Relaxed crystal structures

Sr2CoO3Cl (P4/nmm), relaxed in r2SCAN:
{"group": "P4/nmm", "origin": 2, "cell": {"a": 3.897, "c": 14.421}, "sites": [["Sr", "2c", 0.25, 0.25, 0.0973], ["Sr", "2c", 0.25, 0.25, 0.3417], ["Co", "2c", 0.25, 0.25, 0.797], ["O", "2c", 0.25, 0.25, 0.9261], ["O", "4f", 0.75, 0.25, 0.2277], ["Cl", "2c", 0.25, 0.25, 0.5769]]}

Sr2CoGaO5 (Cc), relaxed in r2SCAN:
{"group": "Cc", "cell": {"a": 16.579, "b": 5.674, "c": 5.436, "beta": 109.28}, "sites": [["Sr", "4a", 0.001, 0.2313, 0.001], ["Sr", "4a", 0.222, 0.2699, 0.2225], ["Co", "4a", 0.1104, 0.2489, 0.6167], ["Ga", "4a", 0.3617, 0.1789, 0.8282], ["O", "4a", 0.1038, 0.485, 0.8397], ["O", "4a", 0.1189, 0.0204, 0.3868], ["O", "4a", 0.2558, 0.3035, 0.7805], ["O", "4a", 0.3619, 0.1135, 0.4887], ["O", "4a", 0.468, 0.3043, 0.9923]]}

Sr2CoO2(CO3) (Ima2), relaxed in r2SCAN:
{"group": "Ima2", "cell": {"a": 14.627, "b": 5.659, "c": 5.578}, "sites": [["Sr", "8c", 0.1125, -0.0059, 0.5], ["Co", "4a", 0, 0, 0.0031], ["C", "4b", 0.25, 1.0074, 0.9689], ["O", "8c", 0.9962, 0.2513, 0.2517], ["O", "8c", 0.1737, 0.0811, 0.0562], ["O", "4b", 0.25, 0.8599, 0.792]]}

Sr2CoO3F (Aea2), relaxed in r2SCAN:
{"group": "Aea2", "cell": {"a": 5.395, "b": 5.395, "c": 13.093}, "sites": [["Sr", "4a", 0, 0, 0.366], ["Sr", "4a", 0, 0, 0.641], ["Co", "4a", 0, 0, 0.0216], ["O", "4a", 0, 0, 0.1729], ["O", "8b", 0.2374, 0.2372, -0.0026], ["F", "4a", 0, 0, 0.826]]}

SrCoO2 (I-42d), relaxed in r2SCAN:
{"group": "I-42d", "cell": {"a": 5.761, "c": 6.668}, "sites": [["Co", "4a", 0, 0, 0], ["Sr", "4b", 0, 0, 0.5], ["O", "8d", 0.182, 0.25, 0.125]]}

Sr2Co2O5 (P21), relaxed in r2SCAN:
{"group": "P2_1", "cell": {"a": 5.512, "b": 5.408, "c": 8.08, "beta": 90.63}, "sites": [["Sr", "2a", 0.2379, 0, 0.2777], ["Sr", "2a", 0.2411, 0.0013, 0.7214], ["Co", "2a", 0.2512, 0.5032, 0.521], ["Co", "2a", 0.3181, 0.4624, 0.9946], ["O", "2a", 0.0125, 0.7362, 0.4948], ["O", "2a", 0.2075, 0.5219, 0.1972], ["O", "2a", 0.2374, 0.506, 0.7734], ["O", "2a", 0.3651, 0.1096, 0.0003], ["O", "2a", 0.4845, 0.2687, 0.489]]}

Sr2CoMnO5 (Pmc21), relaxed in r2SCAN:
{"group": "Pmc2_1", "cell": {"a": 8.148, "b": 5.412, "c": 5.363}, "sites": [["Sr", "4c", 0.2746, 0.2425, 0], ["Co", "2a", 0, 0.3139, 0.4628], ["Mn", "2b", 0.5, 0.2499, 0.5019], ["O", "2a", 0, 0.3658, 0.1123], ["O", "2b", 0.5, 0.0035, 0.2492], ["O", "2b", 0.5, 0.4991, 0.7529], ["O", "4c", 0.2147, 0.2264, 0.5118]]}

Sr2CoAlO5 (Cc), relaxed in r2SCAN:
{"group": "Cc", "cell": {"a": 16.158, "b": 5.7, "c": 5.429, "beta": 109.81}, "sites": [["Sr", "4a", 0.999, 0.2308, 0.999], ["Sr", "4a", 0.2251, 0.2705, 0.2256], ["Co", "4a", 0.1114, 0.2487, 0.6176], ["Al", "4a", 0.3623, 0.1755, 0.8364], ["O", "4a", 0.103, 0.4846, 0.8386], ["O", "4a", 0.1209, 0.0205, 0.3879], ["O", "4a", 0.2601, 0.3096, 0.7794], ["O", "4a", 0.3625, 0.0792, 0.5253], ["O", "4a", 0.4646, 0.3106, 0.9853]]}

Sr2CoO3F (C2221), relaxed in r2SCAN:
{"group": "C222_1", "cell": {"a": 5.393, "b": 13.252, "c": 5.38}, "sites": [["Sr", "4b", 0, 0.6056, 0.25], ["Sr", "4b", 0, 0.8815, 0.25], ["Co", "4b", 0, 0.2698, 0.25], ["O", "4b", 0, 0.4179, 0.25], ["O", "8c", 0.2413, 0.2415, 0.4782], ["F", "4b", 0, 0.0667, 0.25]]}

Sr2CoO3F (P4/nmm), relaxed in r2SCAN:
{"group": "P4/nmm", "origin": 2, "cell": {"a": 3.808, "c": 13.227}, "sites": [["Sr", "2c", 0.25, 0.25, 0.1036], ["Sr", "2c", 0.25, 0.25, 0.377], ["Co", "2c", 0.25, 0.25, 0.7708], ["O", "2c", 0.25, 0.25, 0.917], ["O", "4f", 0.75, 0.25, 0.2531], ["F", "2c", 0.25, 0.25, 0.5653]]}

Sr2CoO3F (Cmmm), relaxed in r2SCAN:
{"group": "Cmmm", "cell": {"a": 5.422, "b": 12.805, "c": 5.418}, "sites": [["Sr", "4i", 0, 0.3597, 0], ["Sr", "4j", 0, 0.1313, 0.5], ["Co", "2a", 0, 0, 0], ["Co", "2c", 0.5, 0, 0.5], ["O", "8o", 0.2591, 0, 0.2585], ["O", "4i", 0, 0.1588, 0], ["F", "4j", 0, 0.3211, 0.5]]}

Sr2CoO3F (P-1), relaxed in r2SCAN:
{"group": "P-1", "cell": {"a": 7.125, "b": 7.609, "c": 7.633, "alpha": 90.01, "beta": 105.41, "gamma": 105.48}, "sites": [["Sr", "2i", 0.2148, 0.4296, 0.4317], ["Sr", "2i", 0.2159, 0.9275, 0.4324], ["Sr", "2i", 0.2331, 0.4344, 0.9318], ["Sr", "2i", 0.2335, 0.9321, 0.9314], ["Co", "2i", 0.4585, 0.2397, 0.7371], ["Co", "2i", 0.4706, 0.7423, 0.7398], ["O", "2i", 0.161, 0.1655, 0.6694], ["O", "2i", 0.1702, 0.6672, 0.6667], ["O", "2i", 0.4769, 0.2443, 0.4806], ["O", "2i", 0.4865, 0.9826, 0.2475], ["O", "2i", 0.4878, 0.2471, 0.0109], ["O", "2i", 0.488, 0.5108, 0.2483], ["F", "2i", 0.1336, 0.1629, 0.15], ["F", "2i", 0.1372, 0.6559, 0.1557]]}
